Relaxed crystal structures

YNiAs (P-62m), relaxed in r2SCAN:
{"group": "P-62m", "cell": {"a": 6.782, "c": 3.965}, "sites": [["Y", "3f", 0.409, 0, 0], ["As", "1a", 0, 0, 0], ["As", "2d", "1/3", "2/3", 0.5], ["Ni", "3g", 0.7492, 0, 0.5]]}

Sc3Ni3SiAs2 (P-62m), relaxed in r2SCAN:
{"group": "P-62m", "cell": {"a": 6.378, "c": 3.799}, "sites": [["Sc", "3f", 0.4197, 0, 0], ["Si", "1a", 0, 0, 0], ["As", "2d", "1/3", "2/3", 0.5], ["Ni", "3g", 0.7634, 0, 0.5]]}

Sc3Ni3GeAs2 (P-62m), relaxed in r2SCAN:
{"group": "P-62m", "cell": {"a": 6.398, "c": 3.84}, "sites": [["Sc", "3f", 0.4226, 0, 0], ["Ge", "1a", 0, 0, 0], ["As", "2d", "1/3", "2/3", 0.5], ["Ni", "3g", 0.7553, 0, 0.5]]}

ZrNiAs (P-62m), relaxed in r2SCAN:
{"group": "P-62m", "cell": {"a": 6.464, "c": 3.85}, "sites": [["Zr", "3f", 0.4111, 0, 0], ["As", "1a", 0, 0, 0], ["As", "2d", "1/3", "2/3", 0.5], ["Ni", "3g", 0.7484, 0, 0.5]]}
